Relaxed point defects in InAl2N3 (P61)

Each is one defect in a periodic cell, named by the atoms that it adds and removes. Nearby atoms may have rearranged, and its site needn't be the most stable one. Unless it was free, the lattice is the bulk crystal's, which may come from another functional.

O in place of one N atom (Al36In18N53O, charge +1), loosely relaxed in r2SCAN:
108
Lattice="8.4475 4.8772 0 0 9.7543 0 0 0 15.6083" pbc="T T T"
Al 1.827 6.495 0.065
Al 7.472 6.49 0.063
Al 4.634 11.368 0.063
N 1.911 3.411 1.904
N 4.766 8.306 1.907
N 7.566 13.181 1.901
N 1.631 6.467 2.013
N 7.311 6.493 2.012
N 4.473 11.354 2.011
N 4.789 4.704 2.106
O 7.622 9.548 2.118
N 1.984 9.562 2.1
In 0.961 1.614 2.6
Al 3.687 3.273 2.599
In 3.753 6.521 2.588
Al 0.882 8.14 2.604
Al 6.501 8.104 2.607
In 6.528 11.478 2.595
Al 0.963 4.822 2.688
Al 6.561 4.848 2.674
Al 3.747 9.704 2.68
N 3.625 3.4 4.502
N 0.815 8.273 4.505
N 6.456 8.286 4.487
N 0.85 4.684 4.597
N 6.495 4.688 4.61
N 3.682 9.568 4.615
N 1.136 1.611 4.714
N 3.953 6.497 4.704
N 6.772 11.359 4.682
Al 4.661 4.835 5.202
In 1.866 6.529 5.201
In 7.498 6.525 5.204
Al 1.848 9.707 5.209
Al 7.477 9.709 5.218
In 4.671 11.406 5.207
Al 1.911 3.212 5.275
Al 4.731 8.099 5.271
Al 7.548 12.973 5.272
N 4.507 4.844 7.107
N 1.691 9.718 7.112
N 7.323 9.723 7.111
N 2.009 3.081 7.215
N 4.83 7.955 7.212
N 7.641 12.827 7.21
N 1.975 6.653 7.316
N 7.608 6.658 7.317
N 4.794 11.535 7.317
Al 0.961 1.574 7.806
In 0.911 4.866 7.811
In 6.542 4.865 7.797
Al 3.778 6.452 7.805
In 3.727 9.743 7.798
Al 6.591 11.33 7.813
Al 3.801 3.266 7.875
Al 0.985 8.139 7.876
Al 6.618 8.141 7.878
N 0.884 1.459 9.712
N 3.7 6.338 9.713
N 6.516 11.214 9.718
N 3.968 3.274 9.822
N 1.152 8.149 9.823
N 6.783 8.151 9.825
N 0.839 5.052 9.929
N 6.473 5.052 9.918
N 3.659 9.929 9.92
In 1.87 3.232 10.396
Al 1.936 6.491 10.404
Al 7.567 6.491 10.401
In 4.686 8.11 10.401
Al 4.75 11.37 10.403
In 7.501 12.992 10.396
Al 4.699 4.923 10.476
Al 1.883 9.799 10.474
Al 7.512 9.798 10.481
N 2.004 6.354 12.317
N 7.637 6.353 12.314
N 4.817 11.234 12.317
N 4.768 5.067 12.428
N 1.955 9.941 12.424
N 7.582 9.94 12.445
N 1.681 3.261 12.526
N 4.498 8.136 12.529
N 7.312 13.016 12.526
In 3.769 3.229 12.991
Al 0.976 4.92 12.997
Al 6.601 4.921 13.002
In 0.956 8.104 12.988
In 6.581 8.089 12.984
Al 3.786 9.798 13.003
Al 0.907 1.656 13.072
Al 3.719 6.535 13.078
Al 6.53 11.419 13.063
N 1.122 4.907 14.929
N 6.756 4.919 14.916
N 3.946 9.789 14.915
N 0.808 1.795 15.023
N 3.621 6.679 15.036
N 6.436 11.556 15.046
N 3.655 3.099 15.122
N 0.838 7.971 15.116
N 6.484 7.988 15.141
In 7.535 9.776 15.49
Al 1.858 3.291 15.6
In 4.722 4.886 15.588
Al 4.671 8.183 15.604
In 1.907 9.757 15.582
Al 7.494 13.07 15.597

O in place of one N atom (Al36In18N53O, charge -1), loosely relaxed in r2SCAN:
108
Lattice="8.4475 4.8772 0 0 9.7543 0 0 0 15.6083" pbc="T T T"
Al 1.832 3.324 0.011
Al 4.688 8.203 0.018
In 1.906 9.77 0.003
Al 1.794 6.486 0.082
Al 7.459 6.517 0.085
In 7.459 9.909 0.15
Al 4.642 11.406 0.061
N 2.002 3.397 1.911
N 4.785 8.291 1.936
N 7.58 13.227 1.894
N 1.635 6.445 2.045
N 7.289 6.411 2.021
N 4.434 11.364 2.018
N 4.788 4.704 2.119
N 1.989 9.558 2.122
O 7.893 9.053 2.388
In 6.646 11.302 2.415
In 0.947 1.647 2.574
Al 3.729 3.246 2.604
In 3.754 6.517 2.587
Al 0.864 8.137 2.593
Al 6.56 4.8 2.676
Al 6.52 8.01 2.67
Al 3.764 9.716 2.672
Al 1.047 4.753 2.751
N 3.651 3.388 4.521
N 0.826 8.276 4.509
N 6.497 4.669 4.633
N 6.44 8.234 4.557
N 3.69 9.555 4.63
N 6.814 11.33 4.609
N 1.149 1.614 4.71
N 0.919 4.685 4.682
N 3.96 6.485 4.718
In 4.736 11.392 5.131
Al 4.667 4.827 5.206
In 1.879 6.542 5.201
In 7.517 6.497 5.201
Al 1.856 9.711 5.193
Al 7.501 9.686 5.176
Al 7.551 12.941 5.231
Al 1.946 3.197 5.291
Al 4.728 8.081 5.29
N 4.509 4.848 7.116
N 1.693 9.721 7.108
N 7.329 9.719 7.094
N 2.023 3.066 7.232
N 4.829 7.953 7.232
N 7.65 12.82 7.195
N 1.987 6.661 7.323
N 7.619 6.655 7.323
N 4.809 11.537 7.278
Al 0.967 1.573 7.813
In 0.92 4.867 7.776
In 6.551 4.861 7.778
Al 3.781 6.456 7.816
In 3.736 9.754 7.773
Al 6.599 11.325 7.789
Al 3.815 3.259 7.862
Al 0.993 8.14 7.866
Al 6.624 8.143 7.867
N 0.888 1.469 9.718
N 3.703 6.347 9.721
N 6.517 11.225 9.693
N 3.972 3.282 9.805
N 1.16 8.16 9.81
N 6.788 8.164 9.81
N 0.844 5.063 9.901
N 6.472 5.072 9.901
N 3.658 9.934 9.894
In 1.874 3.251 10.405
Al 1.935 6.499 10.406
Al 7.565 6.51 10.406
In 4.695 8.124 10.407
Al 4.746 11.376 10.383
In 7.508 13.007 10.369
Al 4.701 4.93 10.475
Al 1.889 9.808 10.475
Al 7.517 9.813 10.469
N 1.997 6.367 12.319
N 7.628 6.393 12.313
N 4.796 11.243 12.271
N 4.764 5.078 12.415
N 1.953 9.957 12.419
N 7.574 9.979 12.397
N 1.672 3.285 12.524
N 4.506 8.151 12.53
N 7.324 13.059 12.467
In 3.772 3.233 13.007
Al 0.941 4.94 13.032
Al 6.6 4.947 13
In 0.945 8.117 13.004
In 6.603 8.154 13.049
Al 3.788 9.813 13.012
Al 6.513 11.469 13.033
Al 0.9 1.677 13.083
Al 3.716 6.549 13.087
N 1.067 4.919 14.938
N 6.751 4.964 14.899
N 3.94 9.803 14.92
N 6.338 11.723 14.876
N 0.803 1.805 15.032
N 3.611 6.692 15.043
N 3.618 3.124 15.114
N 0.829 7.988 15.122
N 6.497 8.032 15.163
In 4.722 4.886 15.603
Al 7.461 13.088 15.594

O in place of one N atom (Al36In18N53O, atomic moments summing to 0.7 μB), loosely relaxed in r2SCAN:
108
Lattice="8.4475 4.8772 0 0 9.7543 0 0 0 15.6083" pbc="T T T"
Al 1.841 3.309 0.002
Al 4.683 8.195 0.007
In 7.482 9.872 0.038
Al 1.809 6.489 0.073
Al 7.467 6.509 0.073
Al 4.635 11.387 0.061
N 1.949 3.396 1.912
N 4.781 8.295 1.922
N 7.575 13.211 1.897
N 1.632 6.451 2.03
N 7.31 6.454 2.02
N 4.448 11.359 2.013
N 4.788 4.703 2.114
N 1.993 9.548 2.108
O 7.753 9.31 2.248
In 6.598 11.372 2.489
In 0.965 1.611 2.589
Al 3.707 3.257 2.603
In 3.753 6.519 2.587
Al 6.513 8.049 2.643
Al 0.873 8.133 2.599
Al 1.011 4.783 2.727
Al 6.56 4.825 2.677
Al 3.76 9.706 2.675
N 3.637 3.395 4.512
N 0.821 8.272 4.507
N 6.453 8.257 4.524
N 0.881 4.677 4.642
N 6.496 4.678 4.622
N 3.688 9.559 4.621
N 6.791 11.345 4.638
N 1.145 1.608 4.714
N 3.955 6.49 4.711
Al 4.664 4.831 5.204
In 1.871 6.531 5.201
In 7.509 6.508 5.204
Al 1.854 9.705 5.203
Al 7.486 9.701 5.202
In 4.705 11.398 5.164
Al 7.548 12.953 5.249
Al 1.929 3.201 5.285
Al 4.731 8.089 5.279
N 4.508 4.846 7.111
N 1.693 9.718 7.111
N 7.326 9.722 7.104
N 2.016 3.072 7.224
N 4.831 7.952 7.22
N 7.645 12.823 7.201
N 1.981 6.656 7.319
N 7.614 6.656 7.32
N 4.801 11.536 7.294
Al 0.964 1.572 7.81
In 0.916 4.864 7.795
In 6.546 4.862 7.787
Al 3.779 6.453 7.81
In 3.733 9.747 7.783
Al 6.594 11.328 7.8
Al 3.809 3.262 7.868
Al 0.989 8.138 7.871
Al 6.621 8.142 7.873
N 0.886 1.464 9.716
N 3.701 6.343 9.717
N 6.516 11.22 9.704
N 3.969 3.279 9.812
N 1.157 8.153 9.816
N 6.786 8.158 9.816
N 0.842 5.057 9.915
N 6.472 5.064 9.909
N 3.659 9.93 9.905
In 1.872 3.241 10.403
Al 1.935 6.494 10.407
Al 7.566 6.501 10.404
In 4.692 8.117 10.405
Al 4.747 11.373 10.39
In 7.505 13.001 10.379
Al 4.7 4.927 10.475
Al 1.887 9.803 10.473
Al 7.514 9.806 10.474
N 2 6.359 12.32
N 7.632 6.375 12.314
N 4.803 11.24 12.29
N 4.766 5.074 12.421
N 1.954 9.949 12.42
N 7.578 9.962 12.415
N 1.675 3.273 12.526
N 4.504 8.143 12.53
N 7.317 13.041 12.492
In 3.768 3.233 12.999
Al 0.955 4.93 13.018
Al 6.6 4.937 13.001
In 0.95 8.11 12.995
In 6.595 8.127 13.021
Al 3.787 9.805 13.006
Al 6.522 11.444 13.035
Al 0.904 1.666 13.077
Al 3.717 6.543 13.083
N 1.083 4.913 14.937
N 6.753 4.945 14.908
N 3.943 9.796 14.916
N 6.382 11.649 14.939
N 0.807 1.799 15.027
N 3.614 6.688 15.04
N 3.635 3.113 15.119
N 0.832 7.979 15.118
N 6.496 8.021 15.154
In 4.72 4.889 15.596
In 1.908 9.761 15.593
Al 7.478 13.082 15.596

O in place of one N atom (Al36In18N53O, charge +1), relaxed in HSE06:
108
Lattice="8.4475 4.8772 0 0 9.7543 0 0 0 15.6083" pbc="T T T"
Al 1.834 6.496 0.065
Al 7.477 6.49 0.064
Al 4.638 11.368 0.06
N 1.913 3.412 1.907
N 4.768 8.302 1.911
N 7.57 13.178 1.903
N 1.645 6.464 2.016
N 7.321 6.494 2.015
N 4.485 11.352 2.012
N 4.786 4.71 2.105
N 1.98 9.571 2.099
O 7.615 9.561 2.114
In 0.964 1.621 2.601
Al 3.691 3.271 2.598
In 3.758 6.523 2.588
Al 0.889 8.138 2.605
Al 6.508 8.106 2.608
In 6.531 11.482 2.6
Al 0.959 4.824 2.687
Al 6.561 4.85 2.672
Al 3.747 9.704 2.679
N 3.63 3.395 4.505
N 0.82 8.269 4.51
N 6.461 8.28 4.491
N 0.851 4.694 4.598
N 6.497 4.695 4.611
N 3.683 9.575 4.617
N 1.129 1.617 4.711
N 3.944 6.501 4.7
N 6.765 11.364 4.68
Al 4.658 4.839 5.201
In 1.865 6.53 5.201
In 7.498 6.527 5.203
Al 1.845 9.712 5.21
Al 7.474 9.714 5.218
In 4.672 11.408 5.206
Al 1.91 3.217 5.275
Al 4.73 8.101 5.27
Al 7.548 12.976 5.273
N 4.512 4.843 7.109
N 1.696 9.718 7.116
N 7.327 9.722 7.116
N 2 3.087 7.216
N 4.822 7.962 7.213
N 7.632 12.834 7.213
N 1.969 6.65 7.311
N 7.601 6.655 7.312
N 4.788 11.531 7.313
Al 0.956 1.575 7.805
In 0.909 4.868 7.81
In 6.539 4.867 7.798
Al 3.773 6.452 7.802
In 3.725 9.743 7.8
Al 6.587 11.33 7.814
Al 3.796 3.266 7.874
Al 0.98 8.138 7.875
Al 6.612 8.14 7.879
N 0.882 1.461 9.715
N 3.698 6.339 9.714
N 6.515 11.215 9.723
N 3.957 3.275 9.823
N 1.141 8.15 9.824
N 6.772 8.152 9.827
N 0.843 5.043 9.925
N 6.477 5.044 9.914
N 3.662 9.921 9.915
In 1.868 3.229 10.399
Al 1.93 6.492 10.403
Al 7.561 6.491 10.401
In 4.681 8.108 10.4
Al 4.743 11.37 10.402
In 7.499 12.988 10.399
Al 4.7 4.922 10.473
Al 1.885 9.797 10.472
Al 7.514 9.797 10.48
N 2 6.359 12.32
N 7.632 6.357 12.317
N 4.812 11.238 12.319
N 4.768 5.058 12.427
N 1.954 9.933 12.423
N 7.582 9.932 12.446
N 1.689 3.255 12.521
N 4.506 8.131 12.523
N 7.32 13.01 12.522
In 3.769 3.226 12.991
Al 0.98 4.915 12.994
Al 6.604 4.916 13.001
In 0.955 8.101 12.989
In 6.581 8.086 12.988
Al 3.789 9.792 13.001
Al 0.907 1.652 13.071
Al 3.72 6.532 13.075
Al 6.53 11.416 13.061
N 1.117 4.909 14.932
N 6.752 4.919 14.919
N 3.939 9.788 14.917
N 0.817 1.789 15.024
N 3.63 6.672 15.034
N 6.445 11.55 15.047
N 3.661 3.102 15.116
N 0.846 7.975 15.111
N 6.489 7.99 15.137
In 7.535 9.775 15.494
Al 1.861 3.291 15.599
In 4.723 4.886 15.592
Al 4.674 8.183 15.603
In 1.909 9.758 15.587
Al 7.499 13.069 15.595

O in place of one N atom (Al36In18N53O, atomic moments summing to 0.7 μB), relaxed in HSE06:
108
Lattice="8.4475 4.8772 0 0 9.7543 0 0 0 15.6083" pbc="T T T"
Al 1.843 3.309 0.001
Al 4.685 8.194 0.007
In 7.487 9.864 0.043
Al 1.815 6.49 0.071
Al 7.47 6.509 0.074
Al 4.637 11.389 0.06
N 1.957 3.396 1.915
N 4.782 8.293 1.928
N 7.575 13.203 1.9
N 1.645 6.449 2.03
N 7.316 6.452 2.023
N 4.465 11.358 2.017
N 4.786 4.71 2.109
N 1.987 9.56 2.106
O 7.753 9.31 2.249
In 6.6 11.376 2.496
In 0.964 1.622 2.589
Al 3.714 3.255 2.6
In 3.757 6.521 2.588
Al 0.88 8.132 2.597
Al 6.521 8.052 2.644
Al 1.006 4.782 2.721
Al 6.561 4.824 2.673
Al 3.758 9.708 2.674
N 3.644 3.387 4.514
N 6.456 8.249 4.529
N 0.826 8.268 4.509
N 0.887 4.687 4.64
N 6.497 4.684 4.62
N 3.69 9.566 4.622
N 6.785 11.348 4.633
N 1.138 1.614 4.708
N 3.949 6.493 4.706
Al 4.662 4.833 5.202
In 1.873 6.533 5.201
In 7.511 6.508 5.205
Al 1.852 9.71 5.201
Al 7.486 9.703 5.195
In 4.708 11.399 5.168
Al 7.549 12.956 5.247
Al 1.929 3.205 5.284
Al 4.731 8.089 5.28
N 4.513 4.845 7.114
N 1.697 9.718 7.113
N 7.33 9.72 7.104
N 2.007 3.079 7.225
N 4.821 7.959 7.222
N 7.637 12.83 7.201
N 1.975 6.652 7.314
N 7.607 6.651 7.316
N 4.795 11.531 7.291
Al 0.96 1.573 7.809
In 0.913 4.866 7.795
In 6.544 4.863 7.789
Al 3.775 6.453 7.81
In 3.73 9.748 7.787
Al 6.591 11.328 7.799
Al 3.803 3.261 7.867
Al 0.984 8.138 7.869
Al 6.616 8.14 7.871
N 0.884 1.467 9.719
N 3.699 6.346 9.72
N 6.514 11.222 9.707
N 3.957 3.279 9.813
N 1.145 8.155 9.816
N 6.775 8.16 9.817
N 0.845 5.05 9.91
N 6.475 5.056 9.905
N 3.661 9.923 9.902
In 1.868 3.239 10.403
Al 1.929 6.495 10.406
Al 7.559 6.503 10.403
In 4.688 8.115 10.405
Al 4.741 11.374 10.391
In 7.502 12.997 10.382
Al 4.7 4.926 10.473
Al 1.887 9.802 10.472
Al 7.516 9.806 10.473
N 1.995 6.365 12.324
N 7.625 6.382 12.317
N 4.801 11.247 12.295
N 4.763 5.066 12.421
N 1.952 9.943 12.421
N 7.577 9.955 12.418
N 1.681 3.27 12.522
N 4.512 8.141 12.525
N 7.325 13.036 12.491
In 3.766 3.232 12.999
Al 0.958 4.926 13.018
Al 6.602 4.933 12.998
In 0.95 8.109 12.995
In 6.594 8.125 13.024
Al 3.789 9.802 13.004
Al 6.522 11.442 13.041
Al 0.902 1.664 13.077
Al 3.718 6.542 13.081
N 1.076 4.916 14.942
N 6.747 4.946 14.91
N 3.938 9.797 14.92
N 6.393 11.637 14.948
N 0.814 1.793 15.03
N 3.624 6.681 15.04
N 3.639 3.119 15.113
N 0.839 7.982 15.113
N 6.5 8.026 15.153
In 4.722 4.889 15.597
In 1.908 9.762 15.597
Al 7.483 13.083 15.593

O in place of one N atom (Al36In18N53O, charge -1), loosely relaxed in HSE06:
108
Lattice="8.4475 4.8772 0 0 9.7543 0 0 0 15.6083" pbc="T T T"
Al 1.834 3.327 0.012
Al 4.692 8.203 0.02
In 1.905 9.77 0.004
Al 1.801 6.487 0.08
Al 7.461 6.52 0.085
Al 4.644 11.407 0.059
In 7.458 9.911 0.17
N 2.013 3.399 1.914
N 4.785 8.29 1.942
N 7.577 13.216 1.896
N 1.649 6.446 2.044
N 7.293 6.406 2.022
N 4.458 11.361 2.021
N 4.784 4.711 2.113
N 1.98 9.572 2.119
O 7.906 9.034 2.397
In 6.653 11.298 2.414
In 0.945 1.662 2.575
Al 3.74 3.24 2.601
In 3.757 6.521 2.588
Al 0.868 8.137 2.59
Al 1.046 4.755 2.749
Al 6.559 4.797 2.67
Al 6.527 8.011 2.669
Al 3.759 9.72 2.667
N 3.66 3.379 4.523
N 0.831 8.273 4.509
N 6.497 4.674 4.629
N 6.44 8.227 4.562
N 3.692 9.565 4.628
N 6.809 11.334 4.599
N 1.142 1.622 4.703
N 0.927 4.695 4.683
N 3.952 6.489 4.712
In 4.742 11.39 5.135
Al 4.665 4.83 5.203
In 1.881 6.547 5.203
In 7.517 6.498 5.2
Al 1.853 9.718 5.189
Al 7.501 9.688 5.166
Al 7.551 12.942 5.226
Al 1.948 3.201 5.291
Al 4.725 8.084 5.288
N 4.515 4.847 7.118
N 1.698 9.721 7.108
N 7.335 9.718 7.091
N 2.015 3.073 7.233
N 4.818 7.959 7.233
N 7.641 12.826 7.194
N 1.982 6.658 7.32
N 7.611 6.651 7.316
N 4.803 11.533 7.274
Al 0.962 1.573 7.811
In 0.917 4.866 7.778
In 6.549 4.86 7.779
Al 3.778 6.454 7.817
In 3.732 9.755 7.775
Al 6.596 11.324 7.786
Al 3.81 3.258 7.862
Al 0.988 8.141 7.864
Al 6.618 8.142 7.863
N 0.884 1.472 9.72
N 3.699 6.35 9.726
N 6.514 11.225 9.694
N 3.959 3.285 9.807
N 1.15 8.162 9.811
N 6.776 8.168 9.809
N 0.848 5.055 9.898
N 6.477 5.064 9.896
N 3.661 9.925 9.891
In 1.869 3.247 10.407
Al 1.927 6.5 10.41
Al 7.558 6.513 10.406
In 4.693 8.121 10.409
Al 4.739 11.377 10.383
In 7.505 13.002 10.371
Al 4.704 4.93 10.473
Al 1.89 9.809 10.474
Al 7.519 9.812 10.469
N 1.992 6.37 12.326
N 7.621 6.4 12.316
N 4.794 11.25 12.275
N 4.762 5.072 12.415
N 1.952 9.951 12.421
N 7.574 9.971 12.4
N 1.678 3.279 12.522
N 4.515 8.147 12.527
N 7.332 13.052 12.466
In 3.77 3.233 13.007
Al 0.944 4.934 13.037
Al 6.603 4.943 12.998
In 0.947 8.116 13.003
Al 3.792 9.809 13.01
Al 6.515 11.465 13.038
Al 0.898 1.674 13.085
Al 3.717 6.548 13.088
In 6.602 8.152 13.054
N 1.051 4.923 14.949
N 6.745 4.966 14.901
N 3.935 9.804 14.923
N 6.348 11.711 14.883
N 0.811 1.8 15.035
N 3.621 6.687 15.044
N 3.621 3.129 15.109
N 0.835 7.989 15.117
N 6.504 8.045 15.166
In 4.722 4.887 15.6
Al 7.464 13.089 15.59
